Relaxed crystal structures

Rb2Zr3Te6 (C2/m), relaxed in r2SCAN+rVV10:
{"group": "C2/m", "cell": {"a": 7.051, "b": 12.218, "c": 9.141, "beta": 105.06}, "sites": [["Rb", "4g", 0, 0.1657, 0], ["Zr", "2c", 0, 0, 0.5], ["Zr", "4h", 0, 0.3309, 0.5], ["Te", "4i", 0.2718, 0, 0.3036], ["Te", "8j", 0.2359, 0.1643, 0.6986]]}

Rb2Zr3Te6 (C2/m), relaxed in r2SCAN+rVV10:
{"group": "C2/m", "cell": {"a": 20.905, "b": 4.094, "c": 10.018, "beta": 117.3}, "sites": [["Rb", "4i", 0.121, 0, 0.0058], ["Zr", "2c", 0, 0, 0.5], ["Zr", "4i", 0.3354, 0, 0.5085], ["Te", "4i", 0.0651, 0, 0.2957], ["Te", "4i", 0.4005, 0, 0.3063], ["Te", "4i", 0.7394, 0, 0.3074]]}

Rb2Zr3Te6 (C2/m), relaxed in r2SCAN:
{"group": "C2/m", "cell": {"a": 7.108, "b": 12.296, "c": 9.228, "beta": 104.93}, "sites": [["Rb", "4g", 0, 0.1661, 0], ["Zr", "2c", 0, 0, 0.5], ["Zr", "4h", 0, 0.3315, 0.5], ["Te", "4i", 0.2717, 0, 0.3058], ["Te", "8j", 0.2343, 0.1648, 0.6957]]}

Zr2GeAsTe2 (P-4m2), relaxed in PBEsol:
{"group": "P-4m2", "cell": {"a": 3.871, "c": 8.51}, "sites": [["Zr", "2g", 0, 0.5, 0.244], ["Ge", "1a", 0, 0, 0], ["As", "1b", 0.5, 0.5, 0], ["Te", "2g", 0, 0.5, 0.6217]]}

Zr3AsTe3 (Cm), relaxed in r2SCAN+rVV10:
{"group": "Im", "cell": {"a": 6.949, "b": 3.928, "c": 13.446, "beta": 91.01}, "sites": [["Zr", "2a", 0, 0, 0.995], ["Zr", "2a", 1.0188, 0, 0.2562], ["Zr", "2a", 0.0208, 0, 0.7642], ["As", "2a", 0.3501, 0, 0.3779], ["Te", "2a", 0.696, 0, 0.6234], ["Te", "2a", 0.3658, 0, 0.8922], ["Te", "2a", 0.6753, 0, 0.1261]]}
